Relaxed surfaces of LaPt2Al2 (I4/mmm)

Miller indices refer to the conventional cell with roughly a = 4.2 Å, c = 11.3 Å. A slab's termination, or an adsorbate's site, needn't be the most stable one. Unless it was free, the lattice is the bulk crystal's, which may come from another functional.

A (001) slab (8 Al, 4 La and 8 Pt atoms), relaxed in RPBE:
20
Lattice="6.0055 0 0 0 6.0055 0 0 0 26.955" pbc="T T F"
La 0 0 8.186
Pt 3.003 0 9.266
Pt 0 3.003 9.266
Al 1.552 1.552 10.615
Al 4.453 1.552 10.615
Al 1.552 4.453 10.615
Al 4.453 4.453 10.615
Pt 0 0 11.974
Pt 3.003 3.003 12.132
La 3.003 0 13.478
La 0 3.003 13.478
Pt 0 0 14.823
Pt 3.003 3.003 14.981
Al 1.45 1.45 16.34
Al 4.555 1.45 16.34
Al 1.45 4.555 16.34
Al 4.555 4.555 16.34
Pt 3.003 0 17.689
Pt 0 3.003 17.689
La 3.003 3.003 18.769

A (001) slab with CO added as an adsorbate (8 Al, 1 C, 4 La, 1 O and 8 Pt atoms), relaxed in RPBE with the first 11 atoms held:
22
Lattice="6.0055 0 0 0 6.0055 0 0 0 26.955" pbc="T T F"
La 0 0 6.936
Pt 3.003 0 8.016
Pt 0 3.003 8.016
Al 1.552 1.552 9.365
Al 4.453 1.552 9.365
Al 1.552 4.453 9.365
Al 4.453 4.453 9.365
Pt 0 0 10.724
Pt 3.003 3.003 10.882
La 3.003 0 12.228
La 0 3.003 12.228
Pt 6.001 0 13.568
Pt 3.027 3.003 13.696
Al 1.469 1.467 15.056
Al 4.555 1.471 15.094
Al 1.468 4.539 15.055
Al 4.555 4.535 15.094
Pt 2.986 0 16.426
Pt 5.985 3.003 16.497
La 2.977 3.003 17.697
C 5.883 3.003 18.452
O 5.017 3.002 19.32

A (001) slab with CO added as an adsorbate (8 Al, 1 C, 4 La, 1 O and 8 Pt atoms), relaxed in RPBE with the first 11 atoms held:
22
Lattice="6.0055 0 0 0 6.0055 0 0 0 26.955" pbc="T T F"
La 0 0 6.936
Pt 3.003 0 8.016
Pt 0 3.003 8.016
Al 1.552 1.552 9.365
Al 4.453 1.552 9.365
Al 1.552 4.453 9.365
Al 4.453 4.453 9.365
Pt 0 0 10.724
Pt 3.003 3.003 10.882
La 3.003 0 12.228
La 0 3.003 12.228
Pt 0 0 13.555
Pt 3.003 3.003 13.673
Al 1.494 1.431 15.069
Al 4.512 1.431 15.069
Al 1.494 4.574 15.069
Al 4.512 4.574 15.069
Pt 0 3.003 16.366
Pt 3.003 0 16.593
La 3.004 3.003 17.562
C 2.995 0 18.501
O 2.992 0 19.692
